Relaxed crystal structures

Sr3RhZn2 (Pnma), relaxed in r2SCAN+rVV10:
{"group": "Pnma", "cell": {"a": 12.591, "b": 4.366, "c": 12.896}, "sites": [["Sr", "4c", 0.0593, 0.25, 0.1265], ["Sr", "4c", 0.2164, 0.25, 0.7934], ["Sr", "4c", 0.387, 0.25, 0.0504], ["Rh", "4c", 0.1256, 0.25, 0.3673], ["Zn", "4c", 0.2912, 0.25, 0.4801], ["Zn", "4c", 0.4647, 0.25, 0.817]]}

Sr2PtZn (P63/mmc), relaxed in r2SCAN+rVV10:
{"group": "P6_3/mmc", "cell": {"a": 4.392, "c": 15.547}, "sites": [["Sr", "4f", "1/3", "2/3", 0.1219], ["Zn", "2b", 0, 0, 0.25], ["Pt", "2d", "1/3", "2/3", 0.75]]}

KPt2ZnGa2 (P4/nmm), relaxed in r2SCAN+rVV10:
{"group": "P4/nmm", "origin": 2, "cell": {"a": 4.361, "c": 12.878}, "sites": [["Zn", "2a", 0.75, 0.25, 0], ["Pt", "2c", 0.25, 0.25, 0.1112], ["Ga", "4f", 0.75, 0.25, 0.2116], ["Pt", "2c", 0.25, 0.25, 0.6943], ["K", "2c", 0.25, 0.25, 0.4197]]}

KPtGa (P4/nmm), relaxed in r2SCAN+rVV10:
{"group": "P4/nmm", "origin": 2, "cell": {"a": 4.669, "c": 6.726}, "sites": [["Ga", "2a", 0.75, 0.25, 0], ["Pt", "2c", 0.25, 0.25, 0.1338], ["K", "2c", 0.25, 0.25, 0.6311]]}

KLiPt3Zn2Ga3 (P4/nmm), relaxed in r2SCAN+rVV10:
{"group": "P4/nmm", "origin": 2, "cell": {"a": 4.346, "c": 18.903}, "sites": [["Ga", "2a", 0.75, 0.25, 0], ["Pt", "2c", 0.25, 0.25, 0.0711], ["Zn", "4f", 0.75, 0.25, 0.1456], ["Pt", "2c", 0.25, 0.25, 0.7715], ["Li", "2c", 0.25, 0.25, 0.2188], ["Ga", "4f", 0.75, 0.25, 0.3033], ["Pt", "2c", 0.25, 0.25, 0.3649], ["K", "2c", 0.25, 0.25, 0.5545]]}

KLiPt3Zn2Al3 (P4/nmm), relaxed in r2SCAN+rVV10:
{"group": "P4/nmm", "origin": 2, "cell": {"a": 4.235, "c": 19.917}, "sites": [["Al", "2a", 0.75, 0.25, 0], ["Pt", "2c", 0.25, 0.25, 0.0692], ["Zn", "4f", 0.75, 0.25, 0.143], ["Pt", "2c", 0.25, 0.25, 0.7731], ["Li", "2c", 0.25, 0.25, 0.214], ["Al", "4f", 0.75, 0.25, 0.2988], ["Pt", "2c", 0.25, 0.25, 0.3617], ["K", "2c", 0.25, 0.25, 0.5567]]}

KLiPt3Zn2Ga3 (P4/nmm), relaxed in r2SCAN+rVV10:
{"group": "P4/nmm", "origin": 2, "cell": {"a": 4.254, "c": 19.56}, "sites": [["Ga", "2a", 0.75, 0.25, 0], ["Pt", "2c", 0.25, 0.25, 0.0757], ["Ga", "4f", 0.75, 0.25, 0.1464], ["Pt", "2c", 0.25, 0.25, 0.777], ["Li", "2c", 0.25, 0.25, 0.2262], ["Zn", "4f", 0.75, 0.25, 0.3042], ["Pt", "2c", 0.25, 0.25, 0.3712], ["K", "2c", 0.25, 0.25, 0.5573]]}

KIr2ZnGe2 (P4/nmm), relaxed in r2SCAN+rVV10:
{"group": "P4/nmm", "origin": 2, "cell": {"a": 4.317, "c": 12.909}, "sites": [["Zn", "2a", 0.75, 0.25, 0], ["Ir", "2c", 0.25, 0.25, 0.1156], ["Ge", "4f", 0.75, 0.25, 0.2108], ["Ir", "2c", 0.25, 0.25, 0.7009], ["K", "2c", 0.25, 0.25, 0.4198]]}

KIrGe (P4/nmm), relaxed in r2SCAN+rVV10:
{"group": "P4/nmm", "origin": 2, "cell": {"a": 4.366, "c": 7.4}, "sites": [["Ge", "2a", 0.75, 0.25, 0], ["Ir", "2c", 0.25, 0.25, 0.1529], ["K", "2c", 0.25, 0.25, 0.6387]]}

KIr2ZnGe2 (P4/nmm), relaxed in r2SCAN+rVV10:
{"group": "P4/nmm", "origin": 2, "cell": {"a": 4.106, "c": 15.631}, "sites": [["Ir", "4f", 0.75, 0.25, 0.1767], ["Ge", "2c", 0.25, 0.25, 0.0877], ["Zn", "2c", 0.25, 0.25, 0.9323], ["Ge", "2c", 0.25, 0.25, 0.7339], ["K", "2c", 0.25, 0.25, 0.3696]]}

NaIr2ZnGe2 (P4/nmm), relaxed in r2SCAN+rVV10:
{"group": "P4/nmm", "origin": 2, "cell": {"a": 4.097, "c": 12.472}, "sites": [["Ir", "4f", 0.75, 0.25, 0.222], ["Ge", "2c", 0.25, 0.25, 0.1093], ["Zn", "2c", 0.25, 0.25, 0.9144], ["Ge", "2c", 0.25, 0.25, 0.6629], ["Na", "2c", 0.25, 0.25, 0.4121]]}

KNaIr4Zn2Ge4 (P4mm), relaxed in r2SCAN+rVV10:
{"group": "P4mm", "cell": {"a": 4.106, "c": 13.438}, "sites": [["Ge", "1a", 0, 0, 0.0987], ["Zn", "1b", 0.5, 0.5, 0.0763], ["Ir", "2c", 0.5, 0, 0.2022], ["Ge", "1b", 0.5, 0.5, 0.3072], ["K", "1a", 0, 0, 0.4196], ["Na", "1b", 0.5, 0.5, 0.6177], ["Ge", "1a", 0, 0, 0.684], ["Ir", "2c", 0.5, 0, 0.791], ["Ge", "1b", 0.5, 0.5, 0.8953], ["Zn", "1a", 0, 0, 0.9176]]}

KNaIr4Zn2Ge4 (Pmma), relaxed in r2SCAN+rVV10:
{"group": "Pmma", "cell": {"a": 5.814, "b": 5.814, "c": 13.288}, "sites": [["K", "2e", 0.25, 0, 0.4212], ["Na", "2f", 0.25, 0.5, 0.6137], ["Ir", "8l", 0, 0.251, 0.2078], ["Zn", "2e", 0.25, 0, 0.9199], ["Zn", "2f", 0.25, 0.5, 0.08], ["Ge", "2e", 0.25, 0, 0.1033], ["Ge", "2f", 0.25, 0.5, 0.8977], ["Ge", "2e", 0.25, 0, 0.6866], ["Ge", "2f", 0.25, 0.5, 0.3155]]}

KNaIr4Zn2Si4 (Pmma), relaxed in r2SCAN+rVV10:
{"group": "Pmma", "cell": {"a": 5.73, "b": 5.729, "c": 13.226}, "sites": [["K", "2e", 0.25, 0, 0.4232], ["Na", "2f", 0.25, 0.5, 0.6114], ["Ir", "8l", 0, 0.2506, 0.2065], ["Zn", "2e", 0.25, 0, 0.9296], ["Zn", "2f", 0.25, 0.5, 0.0705], ["Si", "2e", 0.25, 0, 0.1095], ["Si", "2f", 0.25, 0.5, 0.8913], ["Si", "2e", 0.25, 0, 0.6959], ["Si", "2f", 0.25, 0.5, 0.3054]]}

K3NaIr8Zn4Ge8 (P4mm), relaxed in r2SCAN:
{"group": "P4mm", "cell": {"a": 5.842, "c": 13.925}, "sites": [["K", "1a", 0, 0, 0.4094], ["Na", "1b", 0.5, 0.5, 0.3698], ["K", "2c", 0.5, 0, 0.5968], ["Ir", "4d", 0.2502, 0.2502, 0.2035], ["Ir", "4d", 0.2499, 0.2499, 0.8068], ["Zn", "2c", 0.5, 0, 0.0817], ["Zn", "1a", 0, 0, 0.9288], ["Zn", "1b", 0.5, 0.5, 0.9287], ["Ge", "1a", 0, 0, 0.1043], ["Ge", "1b", 0.5, 0.5, 0.1035], ["Ge", "2c", 0.5, 0, 0.9061], ["Ge", "2c", 0.5, 0, 0.3056], ["Ge", "1a", 0, 0, 0.7061], ["Ge", "1b", 0.5, 0.5, 0.7065]]}

K3NaIr8Zn4Ge8 (P4mm), relaxed in r2SCAN+rVV10:
{"group": "P4mm", "cell": {"a": 5.821, "c": 13.581}, "sites": [["K", "1a", 0, 0, 0.4115], ["Na", "1b", 0.5, 0.5, 0.3732], ["K", "2c", 0.5, 0, 0.585], ["Ir", "4d", 0.2504, 0.2504, 0.2033], ["Ir", "4d", 0.2501, 0.2501, 0.7973], ["Zn", "2c", 0.5, 0, 0.0786], ["Zn", "1a", 0, 0, 0.9221], ["Zn", "1b", 0.5, 0.5, 0.922], ["Ge", "1a", 0, 0, 0.1015], ["Ge", "1b", 0.5, 0.5, 0.1003], ["Ge", "2c", 0.5, 0, 0.8994], ["Ge", "2c", 0.5, 0, 0.3082], ["Ge", "1a", 0, 0, 0.6941], ["Ge", "1b", 0.5, 0.5, 0.6937]]}

K3NaIr8Zn4Ge8 (P4mm), relaxed in r2SCAN+rVV10:
{"group": "P4mm", "cell": {"a": 5.917, "c": 13.314}, "sites": [["K", "1a", 0, 0, 0.413], ["Na", "1b", 0.5, 0.5, 0.3761], ["K", "2c", 0.5, 0, 0.5831], ["Ir", "4d", 0.2502, 0.2502, 0.2063], ["Ir", "4d", 0.2501, 0.2501, 0.7931], ["Zn", "4d", 0.2498, 0.2498, -0.0007], ["Ge", "1a", 0, 0, 0.1124], ["Ge", "1b", 0.5, 0.5, 0.1114], ["Ge", "2c", 0.5, 0, 0.8869], ["Ge", "2c", 0.5, 0, 0.3059], ["Ge", "1a", 0, 0, 0.6943], ["Ge", "1b", 0.5, 0.5, 0.694]]}

K3NaIr8Zn4Ge8 (P4mm), relaxed in r2SCAN+rVV10:
{"group": "P4mm", "cell": {"a": 4.107, "c": 28.979}, "sites": [["Zn", "1b", 0.5, 0.5, 0.0365], ["Ge", "1a", 0, 0, 0.0469], ["Ir", "2c", 0.5, 0, 0.095], ["Ge", "1b", 0.5, 0.5, 0.1432], ["K", "1a", 0, 0, 0.1988], ["K", "1b", 0.5, 0.5, 0.3375], ["Ge", "1a", 0, 0, 0.3931], ["Ir", "2c", 0.5, 0, 0.4413], ["Ge", "1b", 0.5, 0.5, 0.4893], ["Zn", "1a", 0, 0, 0.5], ["Zn", "1b", 0.5, 0.5, 0.5731], ["Ge", "1a", 0, 0, 0.584], ["Ir", "2c", 0.5, 0, 0.6319], ["Ge", "1b", 0.5, 0.5, 0.6804], ["K", "1a", 0, 0, 0.7326], ["Na", "1b", 0.5, 0.5, 0.8241], ["Ge", "1a", 0, 0, 0.8547], ["Ir", "2c", 0.5, 0, 0.9043], ["Ge", "1b", 0.5, 0.5, 0.9527], ["Zn", "1a", 0, 0, 0.963]]}
